Relaxed structures from a DFT study of Mg on Ga's site next to interstitial F in GaN (P63mc)

They can include metastable forms and reference structures, such as a clean host or a free molecule. Learned potentials proposed many of the starting structures, and made any amorphous part.

A periodic cell (FGa149MgN150), relaxed in HSE06:
301
Lattice="15.9242 0 0 -7.9621 13.7908 0 0 0 15.534" pbc="T T T"
Ga -1.594 4.581 0.027
Ga 1.601 4.565 0.049
Ga -3.201 7.362 0.028
Ga 0.004 7.353 0.045
Ga 3.216 7.363 0.049
Ga -1.606 10.124 0.028
Ga 1.605 10.123 0.027
N -0.001 1.832 1.947
N 3.186 1.834 1.948
N 6.37 1.838 1.949
N 9.554 1.839 1.949
N 12.739 1.836 1.947
N 4.781 4.595 1.948
N 7.963 4.597 1.949
N 11.145 4.596 1.946
N 6.374 7.357 1.948
N 9.553 7.357 1.948
N -4.782 10.116 1.947
N 4.783 10.117 1.947
N 7.962 10.114 1.95
N -6.371 12.871 1.95
N -3.187 12.872 1.948
N 0 12.874 1.946
N 3.187 12.872 1.947
N 6.37 12.871 1.949
N -1.594 4.593 1.972
N 1.595 4.585 1.988
N -3.19 7.356 1.973
N 0 7.355 1.984
N 3.196 7.358 1.988
N -1.596 10.116 1.973
N 1.595 10.116 1.972
Ga 1.593 0.917 2.587
Ga 4.779 0.918 2.586
Ga 7.962 0.921 2.587
Ga 11.146 0.92 2.585
Ga 14.331 0.917 2.587
Ga -0.003 3.663 2.594
Ga 3.198 3.667 2.592
Ga 6.373 3.676 2.588
Ga 9.553 3.676 2.587
Ga 12.731 3.672 2.588
Ga -1.595 6.434 2.607
Ga 1.596 6.434 2.607
Ga 4.793 6.429 2.592
Ga 7.964 6.435 2.586
Ga 11.138 6.431 2.588
Ga -3.195 9.2 2.591
Ga 0 9.196 2.606
Ga 3.196 9.204 2.594
Ga 6.372 9.195 2.587
Ga 9.552 9.195 2.586
Ga -4.779 11.953 2.586
Ga -1.593 11.962 2.588
Ga 1.593 11.962 2.588
Ga 4.779 11.954 2.586
Ga 7.962 11.952 2.587
N 1.593 0.919 4.539
N 4.778 0.919 4.537
N 7.962 0.921 4.539
N 11.146 0.92 4.537
N 14.33 0.918 4.539
N -0.004 3.664 4.533
N 3.198 3.669 4.535
N 6.372 3.676 4.54
N 9.553 3.677 4.539
N 12.729 3.672 4.534
N 4.791 6.428 4.535
N 7.963 6.434 4.537
N 11.136 6.43 4.534
N -3.196 9.2 4.532
N 3.195 9.204 4.533
N 6.37 9.194 4.539
N 9.552 9.194 4.538
N -4.779 11.954 4.538
N -1.593 11.964 4.534
N 1.592 11.964 4.534
N 4.778 11.954 4.539
N 7.961 11.952 4.539
N -1.593 6.436 4.561
N 1.591 6.436 4.562
N -0.001 9.194 4.561
Ga 1.596 4.574 5.148
Ga 3.206 7.364 5.148
Ga -0.001 1.831 5.181
Ga 3.187 1.834 5.178
Ga 6.37 1.839 5.177
Ga 9.554 1.839 5.176
Ga 12.737 1.835 5.176
Ga -1.597 4.579 5.157
Ga 4.781 4.594 5.181
Ga 7.962 4.597 5.177
Ga 11.143 4.595 5.178
Ga -3.203 7.362 5.155
Ga -0.002 7.356 5.213
Ga 6.375 7.356 5.178
Ga 9.55 7.356 5.176
Ga -4.784 10.117 5.178
Ga -1.608 10.126 5.155
Ga 1.606 10.126 5.157
Ga 4.783 10.118 5.181
Ga 7.961 10.114 5.177
Ga -6.371 12.871 5.177
Ga -3.188 12.874 5.176
Ga 0 12.875 5.178
Ga 3.187 12.875 5.176
Ga 6.369 12.871 5.177
N -0.002 1.832 7.131
N 3.186 1.83 7.128
N 6.369 1.839 7.129
N 9.554 1.839 7.129
N 12.737 1.831 7.127
N 1.598 4.549 7.08
N -1.6 4.559 7.095
N 4.777 4.597 7.133
N 7.961 4.597 7.129
N 11.145 4.597 7.13
N -3.225 7.37 7.093
N 3.229 7.374 7.08
N 6.377 7.358 7.128
N 9.545 7.359 7.126
N -4.786 10.118 7.129
N -1.626 10.14 7.093
N 1.622 10.139 7.095
N 4.782 10.118 7.131
N 7.96 10.115 7.128
N -6.373 12.871 7.128
N -3.193 12.877 7.126
N -0.001 12.872 7.13
N 3.19 12.877 7.127
N 6.37 12.871 7.129
N -0.003 7.357 7.202
Ga -1.686 6.385 7.697
Ga 1.688 6.38 7.666
Ga -0.003 9.3 7.698
Ga 1.591 0.918 7.767
Ga 4.776 0.92 7.767
Ga 7.961 0.921 7.766
Ga 11.146 0.92 7.767
Ga 14.331 0.917 7.767
Ga 0.001 3.675 7.76
Ga 3.189 3.665 7.77
Ga 6.37 3.677 7.767
Ga 9.553 3.677 7.766
Ga 12.732 3.664 7.769
Ga 4.79 6.438 7.77
Ga 7.961 6.436 7.767
Ga 11.13 6.438 7.768
Ga -3.192 9.198 7.759
Ga 3.188 9.194 7.76
Ga 6.371 9.195 7.767
Ga 9.55 9.196 7.766
Ga -4.781 11.955 7.766
Ga -1.603 11.966 7.768
Ga 1.6 11.965 7.769
Ga 4.778 11.954 7.767
Ga 7.961 11.953 7.765
N 1.751 6.344 9.556
N -1.728 6.365 9.614
Mg -0.001 7.356 9.573
N -0.007 9.346 9.615
N 1.589 0.918 9.72
N 4.777 0.92 9.719
N 7.962 0.922 9.718
N 11.147 0.919 9.719
N 14.333 0.918 9.721
N 0.002 3.686 9.718
N 3.196 3.653 9.722
N 6.372 3.676 9.719
N 9.552 3.676 9.718
N 12.728 3.656 9.72
N 4.804 6.438 9.722
N 7.961 6.436 9.719
N 11.118 6.438 9.719
N -3.187 9.195 9.714
N 3.179 9.188 9.718
N 6.369 9.197 9.72
N 9.55 9.198 9.719
N -4.783 11.953 9.719
N -1.609 11.976 9.719
N 1.605 11.972 9.72
N 4.779 11.951 9.721
N 7.96 11.953 9.717
Ga -1.605 4.613 10.332
Ga 1.609 4.621 10.33
Ga 4.776 4.597 10.347
Ga 11.147 4.598 10.346
Ga -3.186 7.341 10.331
Ga 3.172 7.329 10.33
Ga -1.581 10.121 10.331
Ga 1.572 10.116 10.332
Ga -0.001 12.871 10.346
Ga 0 1.849 10.351
Ga 3.185 1.832 10.354
Ga 6.369 1.838 10.352
Ga 9.555 1.839 10.351
Ga 12.737 1.833 10.353
Ga 7.962 4.598 10.352
Ga 6.376 7.358 10.354
Ga 9.545 7.358 10.353
Ga -4.776 10.112 10.35
Ga 4.768 10.108 10.351
Ga 7.959 10.117 10.353
Ga -6.374 12.872 10.353
Ga -3.192 12.878 10.353
Ga 3.189 12.876 10.353
Ga 6.37 12.871 10.353
F 0.332 7.162 11.396
N 0 1.848 12.309
N 3.183 1.835 12.309
N 6.369 1.838 12.306
N 9.555 1.838 12.306
N 12.74 1.836 12.308
N -1.593 4.606 12.306
N 1.596 4.615 12.316
N 4.776 4.597 12.308
N 7.962 4.598 12.306
N 11.148 4.598 12.306
N 3.171 7.343 12.316
N -3.187 7.354 12.305
N 6.372 7.359 12.309
N 9.549 7.359 12.308
N -4.776 10.112 12.308
N -1.593 10.115 12.305
N 1.584 10.109 12.306
N 4.769 10.108 12.309
N 7.96 10.116 12.307
N -6.373 12.872 12.307
N -3.192 12.874 12.308
N -0.001 12.87 12.306
N 3.188 12.872 12.308
N 6.369 12.871 12.307
N -0.003 7.356 12.795
Ga 1.589 0.919 12.941
Ga 4.777 0.92 12.942
Ga 7.962 0.92 12.939
Ga 11.146 0.92 12.942
Ga 14.333 0.92 12.94
Ga 0.003 3.686 12.946
Ga 3.189 3.667 12.94
Ga 6.371 3.677 12.939
Ga 9.554 3.677 12.939
Ga 12.736 3.67 12.938
Ga 4.788 6.437 12.94
Ga 7.961 6.435 12.942
Ga 11.133 6.438 12.938
Ga -3.185 9.194 12.944
Ga 3.178 9.187 12.946
Ga 6.368 9.196 12.941
Ga 9.552 9.197 12.941
Ga -4.781 11.952 12.941
Ga -1.601 11.963 12.938
Ga 1.597 11.959 12.938
Ga 4.778 11.95 12.94
Ga 7.96 11.953 12.942
Ga -1.696 6.383 13.034
Ga -0.006 9.31 13.034
Ga 1.715 6.365 13.113
N 1.592 0.918 14.895
N 4.78 0.918 14.895
N 7.963 0.919 14.893
N 11.146 0.92 14.895
N 14.331 0.919 14.894
N 0.003 3.682 14.906
N 3.187 3.673 14.899
N 6.372 3.676 14.894
N 9.555 3.677 14.893
N 12.742 3.677 14.895
N 4.782 6.436 14.899
N 7.964 6.434 14.895
N 11.147 6.437 14.896
N -3.183 9.193 14.903
N 3.183 9.189 14.906
N 6.37 9.194 14.895
N 9.553 9.195 14.894
N 1.594 11.95 14.895
N -4.779 11.953 14.894
N -1.594 11.951 14.896
N 4.778 11.952 14.894
N 7.961 11.952 14.896
N -1.606 6.43 14.963
N 1.626 6.416 15.02
N -0.002 9.209 14.963
Ga -0.001 1.834 15.529
Ga 3.188 1.832 15.531
Ga 6.371 1.838 15.53
Ga 9.554 1.839 15.53
Ga 12.739 1.836 15.529
Ga 4.782 4.594 15.53
Ga 7.963 4.595 15.53
Ga 11.146 4.596 15.528
Ga 6.377 7.356 15.531
Ga 9.552 7.356 15.53
Ga -4.782 10.116 15.529
Ga 4.781 10.116 15.529
Ga 7.962 10.114 15.531
Ga -6.371 12.871 15.531
Ga -3.187 12.872 15.53
Ga 0 12.872 15.528
Ga 3.187 12.873 15.529
Ga 6.37 12.871 15.531

A periodic cell (FGa149MgN150, charge -1, net moment 1 μB), relaxed in HSE06:
301
Lattice="15.9242 0 0 -7.9621 13.7908 0 0 0 15.534" pbc="T T T"
Ga 0 1.84 0.001
Ga 3.186 1.838 0.001
Ga 12.741 1.84 0
Ga -1.591 4.596 0.001
Ga 1.592 4.597 -0.001
Ga 4.776 4.582 0.015
Ga 7.97 4.587 0.016
Ga 11.152 4.592 0.001
Ga -3.174 7.357 0.005
Ga 0 7.356 0.001
Ga 3.171 7.362 0.015
Ga 9.577 7.358 0.014
Ga 4.773 10.125 0.016
Ga 7.976 10.132 0.014
Ga -6.363 12.881 0.005
Ga 6.368 12.878 0.001
N 6.369 1.834 1.947
N 9.555 1.835 1.947
N 6.369 7.355 1.949
N -4.77 10.118 1.949
N 1.588 10.115 1.947
N 3.181 12.874 1.947
N 0 1.84 1.955
N 3.186 1.839 1.954
N 12.74 1.839 1.953
N -1.591 4.597 1.955
N 1.592 4.597 1.953
N 4.776 4.591 1.962
N 7.964 4.588 1.965
N 11.151 4.593 1.952
N -3.177 7.358 1.956
N 0 7.356 1.954
N 3.179 7.357 1.962
N 9.565 7.357 1.965
N -1.591 10.114 1.952
N 4.77 10.119 1.965
N 7.969 10.121 1.965
N -6.364 12.877 1.956
N -3.183 12.872 1.952
N -0.001 12.871 1.951
N 6.368 12.877 1.952
Ga 1.593 0.921 2.593
Ga 4.778 0.918 2.588
Ga 7.962 0.919 2.586
Ga 11.147 0.919 2.587
Ga 14.332 0.921 2.592
Ga 0 3.678 2.591
Ga 3.182 3.676 2.593
Ga 6.368 3.67 2.587
Ga 9.561 3.672 2.586
Ga 12.741 3.677 2.592
Ga -1.59 6.436 2.593
Ga 1.589 6.434 2.593
Ga 4.78 6.437 2.586
Ga 7.963 6.437 2.581
Ga 11.155 6.432 2.587
Ga -3.183 9.195 2.59
Ga -0.001 9.195 2.588
Ga 3.177 9.196 2.587
Ga 6.371 9.194 2.581
Ga 9.563 9.199 2.584
Ga -4.775 11.953 2.59
Ga -1.593 11.952 2.588
Ga 1.592 11.953 2.586
Ga 4.776 11.961 2.586
Ga 7.963 11.961 2.587
N 1.592 0.921 4.543
N 4.775 0.917 4.54
N 7.961 0.918 4.538
N 11.147 0.92 4.538
N 14.331 0.922 4.543
N -0.001 3.677 4.543
N 3.18 3.675 4.541
N 6.362 3.667 4.53
N 9.564 3.669 4.531
N 12.741 3.676 4.543
N -1.592 6.434 4.543
N 1.588 6.433 4.541
N 4.776 6.435 4.539
N 7.962 6.433 4.535
N 11.156 6.43 4.533
N -3.185 9.193 4.542
N -0.004 9.193 4.54
N 3.172 9.193 4.53
N 6.368 9.195 4.535
N 9.562 9.199 4.526
N -4.778 11.953 4.542
N -1.594 11.951 4.541
N 1.59 11.952 4.538
N 4.775 11.965 4.531
N 7.961 11.963 4.533
Ga 7.963 4.581 5.147
Ga 4.764 10.122 5.147
Ga -0.001 1.839 5.181
Ga 3.184 1.838 5.18
Ga 6.368 1.835 5.178
Ga 9.555 1.836 5.177
Ga 12.738 1.838 5.18
Ga -1.593 4.596 5.181
Ga 1.591 4.596 5.182
Ga 4.777 4.594 5.171
Ga 11.147 4.597 5.181
Ga -3.185 7.354 5.181
Ga -0.002 7.355 5.18
Ga 3.182 7.356 5.171
Ga 6.37 7.355 5.184
Ga 9.564 7.359 5.154
Ga -4.778 10.113 5.181
Ga -1.595 10.112 5.18
Ga 1.588 10.114 5.178
Ga 7.971 10.12 5.154
Ga -6.371 12.872 5.181
Ga -3.187 12.87 5.18
Ga -0.002 12.871 5.177
Ga 3.182 12.873 5.177
Ga 6.369 12.872 5.181
N -0.002 1.838 7.132
N 3.183 1.835 7.13
N 6.365 1.829 7.128
N 9.554 1.829 7.126
N 12.738 1.838 7.132
N -1.594 4.596 7.132
N 1.591 4.596 7.132
N 4.774 4.585 7.116
N 7.963 4.551 7.076
N 11.144 4.597 7.131
N -3.184 7.354 7.131
N -0.004 7.355 7.13
N 3.173 7.359 7.116
N 6.372 7.357 7.142
N 9.578 7.364 7.087
N -4.777 10.114 7.129
N -1.597 10.112 7.131
N 1.582 10.115 7.128
N 4.738 10.137 7.077
N 7.982 10.129 7.087
N -6.37 12.873 7.131
N -3.188 12.868 7.131
N -0.005 12.869 7.129
N 3.176 12.875 7.126
N 6.368 12.87 7.131
Ga 8.01 6.392 7.695
Ga 6.356 9.258 7.695
Ga 1.591 0.916 7.77
Ga 4.774 0.915 7.768
Ga 7.96 0.917 7.766
Ga 11.144 0.918 7.768
Ga 14.33 0.916 7.77
Ga -0.002 3.677 7.77
Ga 3.184 3.674 7.769
Ga 6.37 3.673 7.758
Ga 9.553 3.669 7.767
Ga 12.736 3.678 7.77
Ga -1.596 6.436 7.77
Ga 1.589 6.437 7.769
Ga 4.755 6.423 7.759
Ga 11.142 6.44 7.779
Ga -3.191 9.192 7.77
Ga -0.005 9.194 7.768
Ga 3.182 9.197 7.758
Ga 9.546 9.189 7.766
Ga -4.782 11.948 7.77
Ga -1.597 11.95 7.767
Ga 7.963 11.946 7.78
Ga 1.589 11.952 7.766
Ga 4.769 11.955 7.767
N 8.102 6.291 9.568
N 6.315 9.388 9.568
N 1.591 0.92 9.721
N 4.774 0.912 9.721
N 7.958 0.912 9.72
N 11.146 0.919 9.719
N 14.332 0.923 9.721
N 9.576 3.636 9.717
N -0.002 3.677 9.721
N 3.175 3.661 9.719
N 6.364 3.662 9.712
N 12.742 3.676 9.721
N -1.593 6.435 9.721
N 1.573 6.435 9.719
N 4.707 6.395 9.693
N 11.163 6.437 9.726
N -3.187 9.194 9.722
N -0.008 9.195 9.721
N 3.168 9.197 9.712
N 9.551 9.192 9.711
N -1.597 11.949 9.719
N -4.778 11.951 9.722
N 1.584 11.953 9.72
N 4.752 11.992 9.717
N 7.971 11.965 9.726
Mg 6.428 7.389 9.967
Ga 4.771 4.602 10.338
Ga 7.979 4.581 10.322
Ga 11.143 4.601 10.349
Ga 3.186 7.348 10.338
Ga -4.795 10.103 10.349
Ga 4.772 10.136 10.322
Ga 6.371 12.866 10.349
Ga -0.001 1.837 10.354
Ga 3.182 1.833 10.353
Ga 6.366 1.836 10.352
Ga 9.557 1.825 10.356
Ga 12.738 1.838 10.352
Ga -1.594 4.597 10.354
Ga 1.593 4.597 10.35
Ga 9.504 7.333 10.365
Ga -3.189 7.353 10.358
Ga -0.007 7.355 10.353
Ga -1.6 10.112 10.356
Ga 1.588 10.112 10.352
Ga 7.917 10.081 10.365
Ga -6.374 12.869 10.358
Ga -3.19 12.866 10.356
Ga -0.007 12.868 10.354
Ga 3.174 12.88 10.356
F 7.582 8.055 11.246
N 0 1.841 12.31
N 3.186 1.833 12.308
N 6.37 1.842 12.309
N 9.553 1.836 12.311
N 12.738 1.838 12.307
N -1.591 4.596 12.31
N 1.589 4.595 12.309
N 4.762 4.574 12.304
N 7.963 4.608 12.298
N 11.156 4.588 12.31
N -3.163 7.356 12.313
N -0.005 7.359 12.308
N 3.157 7.353 12.304
N -4.775 10.114 12.308
N -1.591 10.115 12.31
N 1.596 10.112 12.309
N 4.788 10.109 12.298
N -6.358 12.89 12.313
N -3.182 12.872 12.31
N -0.001 12.871 12.309
N 3.181 12.872 12.311
N 6.366 12.884 12.31
N 9.625 7.327 12.356
N 7.973 10.188 12.356
N 6.297 7.313 12.836
Ga 1.595 0.925 12.946
Ga 4.779 0.919 12.942
Ga 7.961 0.92 12.941
Ga 11.147 0.92 12.944
Ga 14.329 0.923 12.942
Ga -0.002 3.677 12.943
Ga 3.175 3.661 12.942
Ga 6.374 3.688 12.938
Ga 9.555 3.68 12.936
Ga 12.741 3.673 12.942
Ga -1.587 6.435 12.946
Ga 1.573 6.436 12.942
Ga -3.186 9.194 12.941
Ga 0.001 9.196 12.942
Ga 3.196 9.193 12.938
Ga 9.548 9.19 12.938
Ga -4.778 11.951 12.941
Ga -1.593 11.952 12.943
Ga 1.592 11.951 12.941
Ga 4.78 11.952 12.936
Ga 4.665 6.371 12.984
Ga 8.022 6.427 12.997
Ga 11.185 6.425 12.961
Ga 6.392 9.251 12.997
Ga 7.971 11.991 12.961
N 1.594 0.926 14.9
N 4.778 0.92 14.897
N 7.962 0.918 14.896
N 11.149 0.921 14.897
N 14.332 0.925 14.898
N 0.001 3.678 14.899
N 3.183 3.674 14.898
N 6.373 3.68 14.898
N 9.559 3.674 14.895
N 12.744 3.675 14.898
N -1.586 6.434 14.9
N 1.588 6.436 14.898
N 4.75 6.42 14.942
N 11.169 6.429 14.918
N -3.181 9.194 14.898
N 0.001 9.194 14.897
N 3.188 9.196 14.898
N 9.558 9.196 14.906
N -4.775 11.956 14.898
N -1.592 11.953 14.898
N 1.591 11.953 14.896
N 4.776 11.958 14.895
N 7.967 11.975 14.918
N 7.995 6.422 14.957
N 6.374 9.229 14.957
Ga 6.371 1.838 15.528
Ga 9.556 1.837 15.528
Ga 6.376 7.359 15.519
Ga -4.774 10.115 15.529
Ga -1.592 10.114 15.532
Ga 1.593 10.115 15.528
Ga -3.184 12.872 15.532
Ga 0 12.871 15.532
Ga 3.184 12.874 15.528

A periodic cell (FGa149MgN150, charge -2), relaxed in HSE06:
301
Lattice="15.9242 0 0 -7.9621 13.7908 0 0 0 15.534" pbc="T T T"
Ga -0.002 1.839 0.003
Ga 3.183 1.837 0.003
Ga 12.739 1.839 0.002
Ga -1.593 4.596 0.003
Ga 1.59 4.596 0.002
Ga 4.769 4.585 0.013
Ga 11.149 4.59 0.005
Ga -3.179 7.355 0.006
Ga -0.003 7.354 0.003
Ga 3.171 7.354 0.013
Ga -6.367 12.877 0.006
Ga -0.001 12.871 -0.001
Ga 6.364 12.877 0.005
N 6.369 1.833 1.95
N 6.365 7.353 1.937
N 9.559 7.354 1.948
N -4.773 10.116 1.948
N 1.587 10.115 1.95
N 7.963 10.118 1.948
N -0.001 1.839 1.958
N 3.183 1.837 1.957
N 9.553 1.835 1.951
N 12.739 1.839 1.957
N -1.593 4.596 1.958
N 1.59 4.596 1.958
N 4.773 4.587 1.964
N 7.961 4.589 1.953
N 11.149 4.591 1.957
N -3.179 7.356 1.958
N -0.002 7.355 1.957
N 3.173 7.357 1.964
N -1.592 10.114 1.951
N 4.769 10.117 1.953
N -6.366 12.876 1.958
N -3.184 12.872 1.951
N -0.002 12.871 1.953
N 3.181 12.873 1.951
N 6.365 12.877 1.957
Ga 1.592 0.92 2.595
Ga 4.777 0.919 2.59
Ga 7.961 0.919 2.587
Ga 11.145 0.919 2.589
Ga 14.33 0.92 2.595
Ga -0.001 3.677 2.595
Ga 3.182 3.676 2.596
Ga 6.368 3.673 2.586
Ga 9.554 3.675 2.585
Ga 12.738 3.676 2.595
Ga -1.593 6.435 2.595
Ga 1.589 6.435 2.596
Ga 4.778 6.437 2.578
Ga 7.958 6.438 2.571
Ga 11.147 6.435 2.582
Ga -3.185 9.195 2.586
Ga -0.001 9.194 2.589
Ga 3.18 9.195 2.586
Ga 6.369 9.189 2.571
Ga 9.554 9.194 2.574
Ga -4.777 11.952 2.586
Ga -1.593 11.952 2.588
Ga 1.591 11.952 2.587
Ga 4.775 11.953 2.585
Ga 7.961 11.953 2.582
N 1.591 0.921 4.546
N 4.776 0.919 4.541
N 7.961 0.918 4.54
N 11.147 0.919 4.541
N 14.331 0.921 4.546
N -0.001 3.677 4.547
N 3.18 3.676 4.546
N 6.364 3.67 4.531
N 9.56 3.672 4.532
N 12.74 3.676 4.546
N -1.592 6.434 4.546
N 1.588 6.433 4.546
N 4.774 6.434 4.531
N 7.961 6.433 4.523
N 11.153 6.432 4.531
N -3.181 9.193 4.535
N -0.001 9.193 4.541
N 3.176 9.193 4.531
N 6.366 9.195 4.523
N 9.56 9.197 4.521
N -4.776 11.957 4.535
N -1.593 11.952 4.541
N 1.591 11.952 4.54
N 4.775 11.96 4.532
N 7.961 11.959 4.531
Ga -0.001 1.838 5.185
Ga 3.184 1.839 5.184
Ga 6.369 1.839 5.18
Ga 9.554 1.839 5.179
Ga 12.738 1.838 5.184
Ga -1.593 4.597 5.185
Ga 1.592 4.597 5.187
Ga 4.778 4.6 5.177
Ga 7.961 4.591 5.158
Ga 11.144 4.599 5.18
Ga -3.188 7.354 5.18
Ga 0 7.355 5.184
Ga 3.187 7.355 5.177
Ga 6.37 7.355 5.175
Ga 9.555 7.356 5.16
Ga -4.775 10.115 5.167
Ga -1.593 10.112 5.18
Ga 1.592 10.112 5.18
Ga 4.771 10.116 5.158
Ga 7.963 10.114 5.16
Ga -6.372 12.869 5.18
Ga -3.186 12.872 5.18
Ga 0 12.871 5.18
Ga 3.185 12.871 5.179
Ga 6.37 12.868 5.18
N -0.001 1.839 7.135
N 3.184 1.838 7.133
N 6.368 1.833 7.129
N 9.555 1.833 7.127
N 12.739 1.839 7.134
N -1.593 4.597 7.135
N 1.592 4.597 7.136
N 4.777 4.592 7.119
N 7.961 4.566 7.087
N 11.145 4.597 7.129
N -3.183 7.355 7.128
N -0.001 7.355 7.133
N 3.18 7.358 7.119
N 6.371 7.356 7.114
N 9.566 7.36 7.092
N -4.759 10.124 7.105
N -1.59 10.114 7.129
N 1.586 10.115 7.129
N 4.749 10.129 7.087
N 7.972 10.122 7.092
N -6.369 12.873 7.128
N -3.183 12.873 7.129
N -0.001 12.871 7.13
N 3.18 12.875 7.127
N 6.369 12.87 7.129
Ga 7.977 6.413 7.745
Ga 6.357 9.219 7.745
Ga 9.563 9.199 7.743
Ga 1.593 0.916 7.773
Ga 4.777 0.92 7.771
Ga 7.961 0.92 7.769
Ga 11.145 0.918 7.771
Ga 14.331 0.914 7.773
Ga 0.001 3.678 7.774
Ga 3.191 3.681 7.775
Ga 6.371 3.681 7.765
Ga 9.549 3.678 7.77
Ga 12.734 3.68 7.773
Ga -1.595 6.438 7.773
Ga 1.599 6.44 7.775
Ga 4.781 6.438 7.787
Ga 11.136 6.443 7.777
Ga -3.187 9.194 7.767
Ga 0 9.194 7.771
Ga 3.188 9.194 7.765
Ga 4.774 11.947 7.77
Ga 7.962 11.939 7.777
Ga -4.778 11.951 7.767
Ga -1.594 11.952 7.768
Ga 1.593 11.951 7.769
N 8.071 6.297 9.611
N 6.304 9.358 9.611
N 1.593 0.923 9.723
N 4.777 0.917 9.722
N 7.96 0.914 9.722
N 11.147 0.92 9.721
N 14.332 0.924 9.723
N 9.579 3.636 9.717
N -0.001 3.677 9.725
N 3.176 3.663 9.723
N 6.361 3.659 9.716
N 12.743 3.676 9.723
N -1.589 6.435 9.723
N 1.575 6.436 9.723
N 4.713 6.399 9.696
N 11.172 6.434 9.72
N -3.166 9.195 9.718
N -0.002 9.195 9.722
N 3.164 9.196 9.716
N 9.62 9.232 9.654
N -4.767 11.968 9.718
N -1.592 11.952 9.721
N 1.586 11.954 9.722
N 4.753 11.994 9.717
N 7.973 11.975 9.72
Ga 7.977 4.58 10.331
Ga -4.771 10.117 10.338
Ga 4.77 10.135 10.331
Ga 0 1.838 10.357
Ga 3.184 1.838 10.357
Ga 6.367 1.841 10.356
Ga 9.559 1.828 10.36
Ga 12.739 1.839 10.355
Ga -1.593 4.598 10.357
Ga 1.596 4.6 10.355
Ga 4.774 4.614 10.352
Ga 11.142 4.604 10.353
Ga 3.198 7.344 10.352
Ga -3.187 7.355 10.359
Ga -0.002 7.355 10.357
Mg 6.405 7.376 10.352
Ga 9.517 7.354 10.352
Ga -1.59 10.113 10.358
Ga 1.592 10.11 10.356
Ga 7.942 10.082 10.352
Ga -6.372 12.87 10.359
Ga -3.184 12.874 10.358
Ga -0.003 12.87 10.357
Ga 3.178 12.88 10.36
Ga 6.373 12.864 10.353
F 7.906 8.242 11.091
N -0.001 1.842 12.313
N 3.184 1.835 12.312
N 6.368 1.836 12.313
N 9.554 1.834 12.315
N 12.737 1.838 12.31
N -1.591 4.595 12.313
N 1.588 4.595 12.313
N 4.76 4.577 12.316
N 7.964 4.59 12.302
N 11.159 4.581 12.312
N -3.163 7.352 12.315
N -0.004 7.357 12.312
N 3.159 7.35 12.316
N -4.775 10.115 12.302
N -1.592 10.114 12.313
N 1.589 10.114 12.313
N 4.772 10.118 12.302
N -6.362 12.892 12.315
N -3.184 12.871 12.313
N -0.002 12.87 12.312
N 3.18 12.874 12.315
N 6.362 12.891 12.312
N 9.636 7.308 12.372
N 7.961 10.208 12.372
N 6.283 7.306 12.5
Ga 1.595 0.925 12.947
Ga 4.777 0.92 12.944
Ga 7.96 0.921 12.943
Ga 11.146 0.919 12.946
Ga 14.327 0.924 12.944
Ga 0 3.678 12.946
Ga 3.182 3.671 12.945
Ga 6.369 3.689 12.936
Ga 9.55 3.685 12.938
Ga 12.741 3.672 12.944
Ga -1.586 6.436 12.947
Ga 1.585 6.437 12.945
Ga 7.947 6.457 12.936
Ga -3.193 9.191 12.939
Ga 0 9.194 12.944
Ga 3.194 9.188 12.936
Ga 6.38 9.17 12.936
Ga 9.534 9.182 12.923
Ga -4.784 11.947 12.939
Ga 4.781 11.945 12.938
Ga -1.595 11.951 12.943
Ga 1.592 11.95 12.943
Ga 4.737 6.413 12.989
Ga 11.18 6.416 12.97
Ga 7.961 11.991 12.97
N 1.591 0.924 14.904
N 4.775 0.918 14.9
N 7.961 0.917 14.899
N 11.147 0.92 14.901
N 14.33 0.925 14.902
N -0.002 3.677 14.903
N 3.176 3.669 14.904
N 6.366 3.675 14.9
N 9.557 3.673 14.899
N 12.743 3.673 14.902
N -1.589 6.433 14.904
N 1.581 6.433 14.904
N 7.973 6.425 14.919
N 11.169 6.423 14.927
N -3.184 9.193 14.898
N -0.002 9.193 14.9
N 3.181 9.192 14.9
N 6.366 9.209 14.919
N 9.556 9.195 14.9
N -4.778 11.954 14.898
N -1.593 11.952 14.899
N 1.589 11.952 14.899
N 4.774 11.957 14.899
N 7.962 11.978 14.927
N 4.737 6.413 14.954
Ga 6.369 1.84 15.529
Ga 9.553 1.839 15.53
Ga 7.962 4.598 15.53
Ga 6.361 7.35 15.494
Ga 9.559 7.351 15.52
Ga -4.783 10.11 15.525
Ga -1.595 10.112 15.531
Ga 1.593 10.112 15.529
Ga 4.778 10.113 15.53
Ga 7.961 10.119 15.52
Ga -3.187 12.87 15.531
Ga 3.184 12.871 15.53
